Relaxed surfaces of GeCr2O6 (P42/mnm)

Miller indices refer to the conventional cell with roughly a = 4.4 Å, c = 8.7 Å. A slab's termination, or an adsorbate's site, needn't be the most stable one. Unless it was free, the lattice is the bulk crystal's, which may come from another functional.

A (110) slab (16 Cr, 8 Ge and 48 O atoms, net moment 32 μB), relaxed in r2SCAN:
72
Lattice="6.2233 0 0 0 8.7289 0 0 0 26.0777" pbc="T T F"
O 0 2.871 7.118
O 0 5.858 7.118
O 0 0 7.156
Cr 0 1.477 8.147
Cr 0 7.252 8.147
O 1.938 1.415 8.2
O 4.286 1.415 8.2
O 1.904 4.364 8.224
O 4.32 4.364 8.224
O 1.938 7.314 8.2
O 4.286 7.314 8.2
Ge 0 4.364 8.298
Ge 3.112 0 8.528
Cr 3.112 2.904 8.509
Cr 3.112 5.824 8.509
O 0 0 9.517
O 0 2.906 9.523
O 0 5.823 9.523
O 3.112 0 10.297
O 3.112 2.928 10.282
O 3.112 5.801 10.282
Ge 0 0 11.372
Cr 0 2.903 11.4
O 1.243 4.364 11.441
O 4.981 4.364 11.441
Cr 0 5.826 11.4
O 1.224 1.44 11.455
O 4.999 1.44 11.455
O 1.224 7.289 11.455
O 4.999 7.289 11.455
Cr 3.112 1.45 11.558
Ge 3.112 4.364 11.577
Cr 3.112 7.279 11.558
O 3.112 2.922 12.74
O 3.112 5.807 12.74
O 3.112 0 12.768
O 0 0 13.31
O 0 2.922 13.338
O 0 5.807 13.338
Cr 0 1.45 14.52
Ge 0 4.364 14.501
Cr 0 7.279 14.52
O 1.887 1.44 14.623
O 4.336 1.44 14.623
O 1.869 4.364 14.637
O 4.354 4.364 14.637
O 1.887 7.289 14.623
O 4.336 7.289 14.623
Ge 3.112 0 14.706
Cr 3.112 2.903 14.677
Cr 3.112 5.826 14.677
O 0 0 15.78
O 0 2.928 15.796
O 0 5.801 15.796
O 3.112 0 16.56
O 3.112 2.906 16.554
O 3.112 5.823 16.554
Ge 0 0 17.549
Cr 0 2.904 17.569
Cr 0 5.824 17.569
Ge 3.112 4.364 17.78
O 1.174 1.415 17.878
O 5.049 1.415 17.878
Cr 3.112 1.477 17.93
O 1.208 4.364 17.854
O 5.015 4.364 17.854
O 1.174 7.314 17.878
Cr 3.112 7.252 17.93
O 5.049 7.314 17.878
O 3.112 0 18.922
O 3.112 2.871 18.96
O 3.112 5.858 18.96

A (101) slab (12 Cr, 6 Ge and 36 O atoms, net moment 24 μB), relaxed in r2SCAN with the first 18 atoms held:
54
Lattice="4.4005 0 0 0 9.7754 0 0 0 25.0033" pbc="T T F"
O 1.336 2.603 11.069
O 0.864 7.491 11.069
Ge 2.2 0.926 11.192
Ge 0 5.813 11.192
O 3.536 4.136 11.314
O 3.065 9.023 11.314
O 0.871 0.327 12.379
O 1.33 5.215 12.379
Cr 2.2 3.524 12.502
Cr 0 8.412 12.502
O 3.065 1.825 12.613
O 3.536 6.713 12.613
O 0.864 2.933 13.7
O 1.336 7.821 13.7
Cr 0 1.234 13.811
Cr 2.2 6.122 13.811
O 3.071 4.431 13.934
O 3.53 9.319 13.934
O 1.614 4.482 7.047
O 0.586 9.37 7.047
O 3.16 1.497 7.16
O 3.441 6.385 7.16
Ge 2.293 2.924 7.591
Ge 4.308 7.812 7.591
Cr 4.319 0.66 8.435
Cr 2.282 5.548 8.435
O 0.909 2.307 8.488
O 1.292 7.194 8.488
O 3.256 3.933 8.712
O 3.345 8.82 8.712
O 1.252 0.028 9.775
O 0.948 4.915 9.775
O 3.477 1.572 9.935
Cr 0.061 3.242 9.935
O 3.124 6.46 9.935
Cr 2.139 8.13 9.935
O 1.324 0.569 15.055
Ge 4.361 3.812 15.068
O 0.876 5.457 15.055
Ge 2.24 8.7 15.068
O 3.543 2.17 15.311
O 3.058 7.058 15.311
Cr 2.141 1.506 16.432
O 1.236 3.199 16.403
Cr 0.059 6.393 16.432
O 0.964 8.086 16.403
O 3.486 4.713 16.527
O 3.114 9.6 16.527
Cr 2.09 4.294 17.531
Cr 0.11 9.182 17.531
O 1.018 0.772 17.839
O 1.183 5.659 17.839
O 2.572 3.316 18.667
O 4.028 8.204 18.667

A (210) slab (24 Cr, 12 Ge and 72 O atoms, net moment 48 μB), relaxed in r2SCAN with the first 48 atoms held:
108
Lattice="8.7289 0 0 0 9.8399 0 0 0 26.6614" pbc="T T F"
O 1.443 2.776 11.079
O 4.364 2.768 11.076
O 7.286 2.776 11.079
O 0 7.277 11.281
O 2.921 7.274 11.29
O 5.808 7.274 11.29
Ge 0 3.936 11.465
Cr 2.91 3.936 11.465
Cr 5.819 3.936 11.465
O 0 0.595 11.65
O 2.921 0.597 11.641
O 5.808 0.597 11.641
O 1.443 5.096 11.852
O 4.364 5.104 11.855
O 7.286 5.096 11.852
Cr 1.454 6.888 12.449
Ge 4.364 6.888 12.449
Cr 7.274 6.888 12.449
O 1.443 8.68 13.047
O 4.364 8.672 13.044
O 7.286 8.68 13.047
O 0 3.341 13.249
O 2.921 3.339 13.258
O 5.808 3.339 13.258
Ge 0 0 13.433
Cr 2.91 0 13.433
Cr 5.819 0 13.433
O 0 6.499 13.618
O 2.921 6.501 13.609
O 5.808 6.501 13.609
O 1.443 1.16 13.82
O 4.364 1.168 13.823
O 7.286 1.16 13.82
Cr 1.454 2.952 14.417
Ge 4.364 2.952 14.417
Cr 7.274 2.952 14.417
O 1.443 4.744 15.015
O 4.364 4.736 15.012
O 7.286 4.744 15.015
O 0 9.245 15.217
O 2.921 9.242 15.226
O 5.808 9.242 15.226
Ge 0 5.904 15.401
Cr 2.91 5.904 15.401
Cr 5.819 5.904 15.401
O 0 2.563 15.585
O 2.921 2.565 15.577
O 5.808 2.565 15.577
O 1.495 1.071 6.924
O 7.234 1.071 6.924
O 4.364 0.951 7.041
O 0 5.321 7.412
O 2.858 5.374 7.39
O 5.871 5.374 7.39
Cr 2.925 1.88 7.613
Cr 5.803 1.88 7.613
Ge 0 1.995 7.617
O 4.364 3.212 7.651
O 1.428 3.203 7.795
O 7.301 3.203 7.795
Cr 1.478 4.984 8.331
Cr 7.251 4.984 8.331
Ge 4.364 4.942 8.499
O 1.411 6.852 8.944
O 7.318 6.852 8.944
O 4.364 6.788 8.987
O 0 1.39 9.293
O 2.944 1.382 9.298
O 5.785 1.382 9.298
O 2.916 4.546 9.646
O 5.813 4.546 9.646
Ge 0 7.849 9.606
Cr 2.895 7.857 9.591
Cr 5.834 7.857 9.591
O 0 4.597 9.676
O 1.42 9.066 9.745
O 7.309 9.066 9.745
O 4.364 9.084 9.784
Cr 1.438 1.011 10.502
Ge 4.364 0.967 10.546
Cr 7.291 1.011 10.502
O 1.434 7.04 15.786
O 7.295 7.04 15.786
O 4.364 7.055 15.822
Ge 4.364 8.838 16.382
Cr 1.466 8.741 16.487
Cr 7.262 8.741 16.487
O 4.364 0.747 17.127
O 1.408 0.776 17.17
O 7.321 0.776 17.17
Ge 0 1.917 17.229
O 2.92 5.257 17.168
O 5.809 5.257 17.168
Cr 2.906 1.949 17.293
Cr 5.823 1.949 17.293
O 0 5.401 17.278
O 0 8.455 17.472
O 2.854 8.466 17.501
O 5.874 8.466 17.501
O 1.387 3.002 17.992
O 4.364 3.022 18.008
O 7.342 3.002 17.992
Ge 4.364 4.806 18.276
Cr 1.435 4.757 18.458
Cr 7.293 4.757 18.458
O 2.881 4.933 19.447
O 5.847 4.933 19.447
O 0 4.753 19.531

A (211) slab (24 Cr, 12 Ge and 72 O atoms, net moment 48 μB), relaxed in r2SCAN with the first 46 atoms held:
108
Lattice="9.7754 0 0 3.9619 9.007 0 0 0 26.7923" pbc="T T F"
O 8.098 3.771 11.099
Cr 10.084 0.939 11.153
Cr 7.177 5.443 11.153
O 6.27 7.118 11.213
O 5.787 2.407 11.322
O 11.158 7.342 11.614
O 10.675 2.637 11.734
Ge 9.775 4.3 11.793
Ge 6.869 8.803 11.793
O 8.876 5.962 11.853
O 8.393 1.258 11.973
O 3.988 6.193 12.265
O 3.505 1.482 12.374
Cr 2.598 3.157 12.433
Cr 9.467 7.66 12.433
O 11.453 4.829 12.488
O 1.229 0.112 12.607
O 6.565 5.059 12.899
O 6.117 0.342 13.019
Cr 5.196 2.014 13.073
O 4.289 3.689 13.133
Cr 12.065 6.518 13.073
O 7.768 7.985 13.242
O 9.177 3.914 13.534
Ge 7.794 0.871 13.713
Ge 4.888 5.375 13.713
O 12.656 8.216 13.654
O 6.895 2.534 13.773
O 10.374 6.836 13.893
O 2.007 2.764 14.184
O 5.486 7.06 14.293
O 9.472 1.4 14.408
Cr 7.486 4.232 14.353
Cr 4.579 8.735 14.353
O 3.21 5.691 14.527
O 4.584 1.631 14.819
O 8.098 5.921 14.939
Cr 10.084 3.089 14.993
Cr 7.177 7.593 14.993
O 2.308 0.261 15.053
O 5.787 4.557 15.162
O 7.196 0.485 15.453
Ge 2.907 1.946 15.633
O 10.675 4.787 15.573
Ge 9.775 6.45 15.633
O 8.876 8.112 15.693
O 8.324 6.053 7.187
O 1.121 0.839 7.602
O 9.135 3.655 7.598
O 11.12 5.3 7.69
Ge 10.02 2.309 8.215
Cr 9.611 5.335 8.28
Ge 7.052 6.698 8.282
O 7.569 8.408 8.305
O 4.004 4.143 8.462
O 5.355 6.782 8.598
Cr 2.594 1.001 8.675
O 1.883 2.774 8.704
O 10.19 7.309 8.955
O 4.329 1.571 9.06
O 6.602 2.89 9.099
Cr 2.463 4.47 9.228
Cr 9.183 8.853 9.301
O 7.943 5.785 9.504
O 9.184 1.765 9.651
O 2.885 6.202 9.682
O 6.963 0.391 9.809
Ge 4.932 3.259 9.814
O 10.362 4.669 9.946
Ge 11.709 7.738 9.979
O 2.038 0.571 10.296
Cr 4.638 6.615 10.405
O 3.676 8.291 10.413
Cr 7.45 2.168 10.465
O 5.544 4.923 10.455
O 3.271 3.595 10.71
O 8.539 8.496 10.937
O 8.402 3.437 15.855
O 3.926 8.346 16.098
Cr 5.543 0.773 16.237
Cr 2.586 5.284 16.243
O 3.505 3.579 16.323
O 11.377 6.958 16.364
O 1.246 2.284 16.512
Cr 5.23 4.167 16.832
O 6.512 7.211 16.77
O 6.089 2.471 17.04
O 4.234 5.762 17.013
O 3.765 1.104 17.113
Cr 11.909 8.598 17.11
Ge 7.784 3.039 17.454
Ge 4.759 7.44 17.488
O 9.109 6.112 17.565
O 10.396 8.954 17.71
O 8.581 1.431 17.791
O 6.865 4.592 17.899
O 1.341 0.109 18.178
Cr 10.4 1.865 18.183
O 11.643 5.059 18.168
Cr 7.224 6.486 18.314
O 12.868 7.865 18.296
O 9.382 3.544 18.498
Cr 2.99 0.603 18.603
Cr 10.089 5.16 18.627
O 5.606 6.66 18.964
O 7.683 8.235 19.19
O 2.303 1.981 19.292
O 9.867 5.678 20.088
